Relaxed structures from a DFT study of Se on O's site in ZnO (P63mc)

They can include metastable forms, forms that only their symmetry keeps from distorting, and reference structures, such as a clean host or a free molecule. Many lattices were held, and may come from another functional. Learned potentials proposed many of the starting structures, and made any amorphous part.

A supercell with the defect (69 O, 1 Se and 70 Zn atoms, charge +2), relaxed in r2SCAN:
140
Lattice="0 11.2078 -5.2115 8.0885 -8.4059 -5.2115 -8.0885 -8.4059 -5.2115" pbc="T T T"
O 0.009 -9.361 -13.667
O -0.067 -3.687 -13.485
Zn 1.589 -4.661 -13.053
Zn 0.004 -7.503 -13.019
Zn -1.676 -4.712 -12.954
Zn -3.237 -1.869 -13.012
Zn 3.224 -1.854 -13.011
Zn -0.008 -1.785 -12.946
O -1.613 -10.23 -11.066
O -3.157 -7.494 -11.109
O 0.037 -7.476 -11.058
O 3.245 -7.464 -11.053
O 1.622 -4.679 -11.084
O -4.866 0.905 -11.083
O 4.839 0.927 -11.051
O 1.616 -10.258 -11.048
O -1.635 -4.69 -10.999
O -3.232 -1.853 -11.047
O 3.226 -1.885 -11.044
O -0.003 -1.846 -10.983
O 1.605 0.937 -10.989
O -1.628 0.976 -11.006
O -0.073 -12.964 -10.938
Zn 0.005 -3.745 -10.456
Zn 4.855 -0.948 -10.463
Zn 1.608 -12.097 -10.366
Zn -1.707 -12.036 -10.356
Zn 0.009 -9.332 -10.402
Zn -1.564 -6.56 -10.399
Zn 1.633 -6.529 -10.416
Zn 3.235 -3.759 -10.444
Zn -3.219 -3.701 -10.407
Zn -4.852 -0.968 -10.42
Zn -1.635 -0.907 -10.43
Zn 1.631 -0.939 -10.398
Zn -6.549 1.568 -10.419
Zn -3.28 1.885 -10.439
Zn 3.239 1.87 -10.416
Zn 6.454 1.853 -10.41
Zn -0.003 1.868 -10.35
Zn -0.391 -14.721 -10.152
O -4.716 -6.46 -8.615
O 0.014 -3.759 -8.476
O 3.274 -3.784 -8.472
O 4.893 -0.972 -8.488
O -1.641 -0.932 -8.456
O -6.486 1.878 -8.505
O -3.279 1.882 -8.467
O -4.882 4.684 -8.495
O -1.66 4.664 -8.473
O 1.607 4.688 -8.475
O -1.636 -12.1 -8.391
O 1.614 -12.118 -8.399
O -3.247 -9.328 -8.449
O 0.009 -9.337 -8.427
O 3.24 -9.337 -8.43
O 4.949 -6.562 -8.428
O -1.573 -6.548 -8.432
O 1.653 -6.546 -8.443
O -6.486 -3.765 -8.435
O 6.533 -3.811 -8.429
O -3.227 -3.713 -8.441
O 1.637 -0.961 -8.397
O -4.87 -0.926 -8.449
O 3.267 1.866 -8.411
O 6.504 1.866 -8.446
O 4.853 4.676 -8.427
O 0.016 1.858 -8.307
Zn -0.038 -1.897 -7.891
Zn 3.291 -1.918 -7.88
Zn -1.7 0.916 -7.874
Zn 1.685 0.895 -7.85
Zn 4.91 0.885 -7.87
Zn -0.019 3.813 -7.873
Zn 3.215 3.769 -7.857
Zn -4.839 -10.308 -7.849
Zn 4.855 -10.27 -7.817
Zn -1.615 -10.227 -7.778
Zn 1.622 -10.247 -7.767
Zn -3.201 -7.46 -7.839
Zn 0.041 -7.474 -7.796
Zn 3.274 -7.466 -7.828
Zn -4.837 -4.652 -7.836
Zn -1.612 -4.669 -7.844
Zn 1.631 -4.671 -7.843
Zn 4.879 -4.69 -7.799
Zn -6.465 -1.876 -7.804
Zn -3.253 -1.858 -7.805
Zn 6.493 -1.906 -7.823
Zn -4.876 0.937 -7.809
Zn -3.268 3.738 -7.822
Zn -1.638 6.531 -7.832
Zn 1.608 6.55 -7.821
Se -6.72 -7.34 -6.183
O -3.245 -7.456 -5.865
O 3.191 -7.485 -5.85
O -1.646 -4.677 -5.862
O 1.611 -4.66 -5.865
O -4.839 -4.531 -5.863
O -0.069 -1.91 -5.908
O 3.305 -1.913 -5.904
O -1.623 0.932 -5.855
O -3.236 3.71 -5.854
O 0.01 3.76 -5.857
O 3.233 3.824 -5.886
O -1.648 6.471 -5.859
O -0.098 9.23 -5.883
O -0.007 -7.496 -5.813
O 4.856 -4.668 -5.829
O -3.236 -1.811 -5.835
Zn 0.013 1.873 -5.752
O 1.608 6.539 -5.846
O 6.346 -7.467 -5.749
O 1.681 0.906 -5.697
Zn 1.615 -1.145 -5.415
Zn 3.423 1.984 -5.4
Zn -1.607 -6.535 -5.237
Zn 1.595 -6.521 -5.24
Zn 4.732 -6.513 -5.176
Zn -4.66 -6.324 -5.204
Zn -0.023 -3.77 -5.235
Zn 3.227 -3.76 -5.212
Zn -3.196 -3.658 -5.209
Zn -4.868 -0.921 -5.195
Zn -1.613 -0.927 -5.204
Zn 4.856 -0.923 -5.214
Zn -3.239 1.862 -5.193
Zn -1.639 4.63 -5.194
Zn 1.615 4.689 -5.194
Zn -0.05 7.379 -5.211
Zn 1.857 0.797 -3.526
O 1.622 -1.092 -3.416
O -0.019 -3.768 -3.263
O 3.236 -3.763 -3.245
O -3.246 -3.73 -3.234
O -1.595 -0.915 -3.228
Zn 0.001 -1.906 -2.642
Zn -1.614 0.878 -2.484
O 0.348 1.674 -2.511
Zn 0.041 3.771 -2.463
